Relaxed structures: I4/m XeIF7(001) on Fm-3m CaO(100)

1 cell of XeIF7(001) on 5 of CaO(100), with [010] along [01-3]; the film is strained by +2.2% and +2.2% in the plane and −2.4% along its normal. The learned potential PET-MAD placed the film on the substrate, for up to three pairs of terminations. DFT then relaxed up to 6 Å on each side of the interface, with the rest of the substrate held and the rest of the film rigid, and the same atoms of each slab alone.

The interface (40 Ca, 56 F, 8 I, 40 O and 8 Xe atoms), relaxed in r2SCAN+rVV10:
152
Lattice="3.3892 6.7783 0 -6.7783 3.3892 0 0 0 56" pbc="T T F"
Ca -1.694 1.692 6.824
Ca -5.083 5.081 6.824
Ca -1.694 5.081 6.824
Ca 1.696 5.081 6.824
Ca -1.694 8.47 6.824
O -3.39 3.386 6.855
O -0.001 3.386 6.855
O -3.39 6.775 6.855
O -0.001 6.775 6.855
O 3.389 6.775 6.855
O -1.695 1.694 9.2
Ca -6.778 3.388 9.19
Ca -3.389 3.388 9.19
Ca 0.001 3.388 9.19
O -5.085 5.084 9.2
O -1.695 5.084 9.2
O 1.694 5.084 9.2
Ca -3.389 6.777 9.19
Ca 0.001 6.777 9.19
O -1.695 8.473 9.2
O 0 0 11.582
Ca -1.695 1.695 11.582
O -3.389 3.389 11.582
O 0 3.389 11.582
Ca -5.084 5.084 11.582
Ca -1.695 5.084 11.582
Ca 1.695 5.084 11.582
O -3.389 6.778 11.582
O 0 6.778 11.582
Ca -1.695 8.473 11.582
Ca 0 0 13.978
O -1.695 1.695 13.978
Ca -3.389 3.389 13.978
Ca 0 3.389 13.978
O -5.084 5.084 13.978
O -1.695 5.084 13.978
O 1.695 5.084 13.978
Ca -3.389 6.778 13.978
Ca 0 6.778 13.978
O -1.695 8.473 13.978
O 0 0 16.375
Ca -1.695 1.695 16.375
O -3.389 3.389 16.375
O 0 3.389 16.375
Ca -5.084 5.084 16.375
Ca -1.695 5.084 16.375
Ca 1.695 5.084 16.375
O -3.389 6.778 16.375
O 0 6.778 16.375
Ca -1.695 8.473 16.375
Ca 0 0 18.771
O -1.695 1.695 18.771
Ca -3.389 3.389 18.771
Ca 0 3.389 18.771
O -5.084 5.084 18.771
O -1.695 5.084 18.771
O 1.695 5.084 18.771
Ca -3.389 6.778 18.771
Ca 0 6.778 18.771
O -1.695 8.473 18.771
O 0 0.001 21.161
Ca -1.692 1.697 21.162
O -3.385 3.386 21.169
O -0.003 3.391 21.172
Ca -5.083 5.086 21.152
Ca -1.695 5.085 21.165
Ca 1.693 5.083 21.151
O -3.386 6.779 21.172
O -0.005 6.784 21.168
Ca -1.698 8.472 21.162
O -5.083 5.056 23.442
O 1.692 5.117 23.437
Ca 0 0.001 23.527
O -1.692 1.701 23.495
Ca -3.391 3.391 23.532
O -1.695 5.085 23.496
Ca 0.002 6.779 23.532
O -1.697 8.47 23.494
Ca 0.007 3.391 23.56
Ca -3.397 6.779 23.559
F 1.704 3.41 25.628
F -0.171 3.543 27.11
F -5.199 4.94 27.145
F 1.818 5.296 27.122
F -3.21 6.688 27.116
I 1.699 3.425 27.496
Xe 0.001 0.047 29.579
F 0.225 2.112 29.556
F 0.377 4.923 29.55
Xe -1.688 5.134 29.583
F -3.75 5.344 29.565
F -3.603 8.149 29.565
F -3.366 1.75 30.762
I 1.705 3.435 31.717
F -0.135 3.803 32.047
F -5.431 4.985 32.057
F 2.062 5.277 32.053
F -3.233 6.467 32.059
F -1.537 1.402 32.294
F -3.039 3.59 32.283
F -0.329 6.686 32.279
F -1.83 8.86 32.271
I -3.379 1.749 32.625
F 1.705 3.436 33.562
Xe 0.004 0.055 34.736
F -1.829 3.13 34.729
F -4.747 3.255 34.7
Xe -1.647 5.157 34.728
F -1.443 7.177 34.748
F 1.37 7.003 34.759
F 1.702 3.45 35.929
I -3.368 1.742 36.868
F -1.511 1.477 37.206
F -3.098 3.6 37.2
F -0.251 6.667 37.216
F -1.827 8.778 37.238
F -0.15 3.706 37.423
F -5.327 4.972 37.449
F -3.229 6.561 37.412
F 1.952 5.306 37.464
I 1.705 3.443 37.769
F -3.379 1.742 38.706
F 0.337 4.95 39.844
F 0.251 2.094 39.892
Xe -6.73 3.462 39.872
Xe -1.69 5.139 39.88
F -3.714 5.309 39.904
F -3.524 8.214 39.873
F -3.381 1.756 41.073
I 1.716 3.436 42.012
F -0.136 3.805 42.333
F 2.076 5.289 42.331
F -5.426 4.98 42.378
F -3.214 6.47 42.366
F -1.524 1.382 42.602
F -3.014 3.606 42.607
F -0.345 6.677 42.611
F -1.841 8.891 42.622
I -3.374 1.753 42.93
F 1.705 3.461 43.891
Xe 0.004 0.059 45.091
F -1.835 3.13 45.102
F -4.755 3.28 45.114
Xe -1.684 5.15 45.096
F 1.373 7.006 45.103
F -1.529 7.17 45.111
I -3.387 1.753 47.373
F -1.508 1.527 47.657
F -3.164 3.633 47.654
F -0.214 6.649 47.68
F -1.876 8.766 47.674
F -3.378 1.764 49.23

The strained slab of I4/m XeIF7(001) alone (56 F, 8 I and 8 Xe atoms), relaxed in r2SCAN+rVV10:
72
Lattice="3.3892 6.7783 0 -6.7783 3.3892 0 0 0 38.4" pbc="T T F"
F 1.703 3.436 7.369
F -0.173 3.642 8.912
F -5.282 4.954 8.919
F 1.902 5.315 8.912
F -3.203 6.629 8.916
I 1.7 3.441 9.197
Xe 0.004 0.054 11.427
F 0.181 2.07 11.431
F 0.33 4.951 11.432
Xe -1.686 5.135 11.426
F -3.703 5.319 11.432
F -3.563 8.205 11.433
F -3.37 1.758 12.65
I 1.702 3.444 13.597
F -0.138 3.814 13.928
F -5.442 4.991 13.925
F 2.063 5.287 13.924
F -3.233 6.473 13.929
F -1.538 1.41 14.177
F -3.027 3.597 14.167
F -0.334 6.695 14.16
F -1.831 8.877 14.154
I -3.381 1.757 14.504
F 1.703 3.444 15.441
Xe 0.002 0.063 16.615
F -1.831 3.138 16.609
F -4.749 3.263 16.58
Xe -1.649 5.164 16.607
F 1.368 7.011 16.639
F -1.446 7.185 16.627
F 1.7 3.458 17.809
I -3.37 1.749 18.747
F -1.513 1.485 19.085
F -3.1 3.608 19.079
F -0.253 6.675 19.095
F -1.83 8.786 19.118
F -0.153 3.714 19.303
F -5.329 4.979 19.329
F 1.949 5.314 19.344
F -3.231 6.569 19.291
I 1.702 3.451 19.649
F -3.381 1.749 20.586
F 0.335 4.957 21.724
F 0.249 2.101 21.771
Xe -6.733 3.47 21.752
Xe -1.693 5.147 21.76
F -3.716 5.316 21.783
F -3.526 8.222 21.753
F -3.384 1.763 22.953
I 1.714 3.444 23.891
F -0.138 3.813 24.212
F 2.074 5.297 24.21
F -3.216 6.478 24.246
F -5.429 4.988 24.258
F -1.526 1.39 24.481
F -3.016 3.614 24.486
F -0.348 6.685 24.49
F -1.844 8.899 24.501
I -3.376 1.76 24.809
F 1.703 3.468 25.77
Xe 0.001 0.067 26.971
F -1.837 3.137 26.982
F -4.757 3.288 26.993
Xe -1.686 5.158 26.975
F 1.371 7.013 26.983
F -1.531 7.177 26.99
I -3.39 1.761 29.253
F -1.511 1.535 29.536
F -3.166 3.641 29.534
F -0.217 6.657 29.559
F -1.878 8.774 29.553
F -3.38 1.772 31.11
